Relaxed point defects in Mg2Ge (Pnma)

Each is one defect in a periodic cell, named by the atoms that it adds and removes. Nearby atoms may have rearranged, and its site needn't be the most stable one. Unless it was free, the lattice is the bulk crystal's, which may come from another functional.

One interstitial H atom (Ge12HMg24), relaxed in r2SCAN with the lattice free:
37
Lattice="-0.0168 -0.0078 8.1025 7.0663 4.1864 16.1865 -7.1019 8.3709 8.1089" pbc="T T T"
Mg 0.941 1.027 3.503
Mg 0.156 1.018 6.736
Ge -1.819 3.149 7.087
Mg -2.607 5.216 8.635
Ge 1.692 1.045 9.058
Mg -0.277 3.143 9.423
Mg 3.254 3.139 10.776
Mg -3.785 7.354 10.805
Ge -1.799 5.265 11.168
Mg 0.917 5.242 11.626
Mg -1.071 3.12 12.639
Ge 1.653 3.131 13.123
Ge -5.271 7.407 13.126
Mg -3.33 5.259 13.5
Mg 0.149 5.269 14.871
Ge 5.177 3.167 15.173
Ge -1.875 7.277 15.226
Mg 2.442 3.156 15.663
Mg -4.632 7.291 15.686
Mg -2.696 9.42 16.649
Mg 4.473 5.245 16.696
Ge 1.732 5.249 17.202
Mg -0.331 7.345 17.595
Mg 3.29 7.273 18.894
Ge -1.817 9.429 19.114
Ge 5.31 5.155 19.226
Mg 0.995 9.407 19.858
Mg -0.975 7.476 20.838
Ge 1.836 7.219 21.223
H -0.286 9.397 21.405
Mg 3.736 5.155 21.535
Mg -3.426 9.455 21.514
Mg 0.03 9.401 23.175
Mg 2.482 7.337 23.775
Ge 1.719 9.414 25.347
Mg -0.369 11.479 25.685
Mg -0.971 11.348 28.919
